Relaxed point defects in Ca3S2As2Ga2 (R-3m)

Each is one defect in a periodic cell, named by the atoms that it adds and removes. Nearby atoms may have rearranged, and its site needn't be the most stable one. Unless it was free, the lattice is the bulk crystal's, which may come from another functional.

One S vacancy (As14Ca21Ga14S13), relaxed in r2SCANh:
62
Lattice="10.0023 -3.4649 0 -18.0041 -3.4649 0 -2.0005 -1.155 -14.8901" pbc="T T T"
Ca -16.004 -4.62 -14.888
Ca -4.001 -4.616 -14.888
Ca 4.005 -4.622 -14.887
Ca -2.003 -1.157 -14.888
S -14.004 -5.777 -13.24
S -10.005 -5.778 -13.24
S -6.001 -5.772 -13.239
S -2.003 -5.773 -13.24
S -7.999 -2.311 -13.24
S -0.003 -2.31 -13.239
Ca -12.004 -6.937 -11.601
Ca -8.004 -6.932 -11.598
Ca -14.004 -3.462 -11.598
Ca -10.003 -3.465 -11.599
Ca -5.996 -3.461 -11.6
Ca -2.007 -3.461 -11.602
Ca 2.003 -3.466 -11.598
As -16.003 -4.62 -9.672
As -12.002 -4.623 -9.679
As -7.999 -4.618 -9.68
As -4 -4.619 -9.675
As -0.003 -4.618 -9.68
As 4.002 -4.62 -9.675
As -2.002 -1.155 -9.677
Ga -14 -5.776 -8.661
Ga -9.998 -5.775 -8.665
Ga -5.999 -5.774 -8.662
Ga -1.999 -5.776 -8.664
Ga -8.003 -2.308 -8.665
Ga -3.999 -2.31 -8.662
Ga 0 -2.309 -8.662
Ga -10.003 -5.774 -6.232
Ga -6.003 -5.776 -6.231
Ga -2.001 -5.775 -6.232
Ga -8.005 -2.311 -6.234
Ga -4.002 -2.31 -6.232
Ga -0.001 -2.31 -6.231
Ga 4 -2.309 -6.23
As -8.002 -6.93 -5.217
As -14.003 -3.464 -5.217
As -10.001 -3.465 -5.217
As -6.002 -3.465 -5.22
As -2 -3.465 -5.218
As 2.002 -3.466 -5.219
As 6.003 -3.464 -5.218
Ca -12.001 -4.618 -3.294
Ca -8.002 -4.62 -3.294
Ca -4.003 -4.619 -3.293
Ca 0.001 -4.619 -3.295
Ca 4.002 -4.621 -3.295
Ca -2 -1.155 -3.291
Ca 2.002 -1.157 -3.294
S -8.001 -2.309 -1.651
S -10.001 -5.775 -1.647
S -6.005 -5.778 -1.645
S -2 -5.767 -1.645
S -4.002 -2.31 -1.646
S 0 -2.309 -1.648
S 4.008 -2.312 -1.645
Ca -10.002 -3.466 0.001
Ca -6.002 -3.464 0.001
Ca 1.999 -3.465 0.001
